Relaxed point defects in TaNb4C4 (I4/m)

Each is one defect in a periodic cell, named by the atoms that it adds and removes. Nearby atoms may have rearranged, and its site needn't be the most stable one. Unless it was free, the lattice is the bulk crystal's, which may come from another functional.

S in place of one C atom (C31Nb32STa8), relaxed in r2SCAN:
72
Lattice="-6.9982 6.9982 0 6.9982 0 9.0308 13.9963 13.9963 18.0616" pbc="T T T"
C -1.392 4.182 2.261
Nb -4.832 7.746 2.272
Nb 1.343 2.737 4.533
C -2.081 6.315 4.51
Ta 0.002 6.996 4.526
Nb -2.735 8.335 4.518
C 0.684 4.91 4.563
C 4.183 1.402 6.761
Ta 3.513 3.502 6.785
Nb 0.754 4.839 6.763
C 2.823 5.592 6.765
Nb 2.166 7.746 6.759
Nb -0.745 9.155 6.773
C -1.392 11.18 6.769
C 6.315 2.076 9.031
Nb 5.298 4.111 9.031
Nb 2.741 5.657 9.031
C 4.903 6.329 9.031
C 2.089 7.663 9.031
Nb 4.24 8.354 9.031
Nb 1.385 9.637 9.031
S 0.572 11.904 9.031
C 8.418 2.803 11.302
Nb 4.851 6.246 11.285
C 4.182 8.407 11.293
Nb 6.24 9.161 11.292
Ta 3.505 10.496 11.298
C 5.591 11.182 11.286
C 2.82 12.59 11.285
Nb 2.16 14.757 11.291
Nb 7.778 4.825 11.441
C 9.093 7.677 13.544
C 6.322 9.081 13.544
Nb 8.342 9.735 13.529
Nb 5.638 11.244 13.544
C 7.682 11.908 13.499
Nb 4.263 15.333 13.544
Nb 9.761 5.663 13.553
C 4.917 13.313 13.552
Nb 7.778 11.823 15.652
Nb 11.849 6.246 15.807
C 11.18 8.407 15.8
C 8.418 9.801 15.79
Ta 10.503 10.496 15.794
C 9.819 12.59 15.808
Nb 9.158 14.757 15.801
Nb 6.24 16.159 15.8
C 5.591 18.181 15.807
Ta 13.965 7.161 18.062
C 13.295 9.148 18.062
Nb 12.673 11.243 18.062
Nb 9.878 12.714 18.062
C 11.937 13.319 18.062
Ta 13.984 13.986 18.062
C 9.087 14.699 18.062
Nb 11.239 15.358 18.062
Nb 8.357 16.763 18.062
C 7.681 18.912 18.062
C 15.409 9.821 20.318
Nb 14.75 11.837 20.329
Nb 11.847 13.242 20.317
C 11.182 15.398 20.332
Nb 13.251 16.153 20.319
Ta 10.511 17.498 20.307
C 9.821 19.589 20.327
Nb 16.76 12.661 22.57
Ta 13.998 13.994 22.567
C 16.091 14.675 22.579
C 13.32 16.079 22.579
Nb 12.636 18.242 22.579
Nb 18.846 13.242 24.837
C 15.409 16.819 24.836
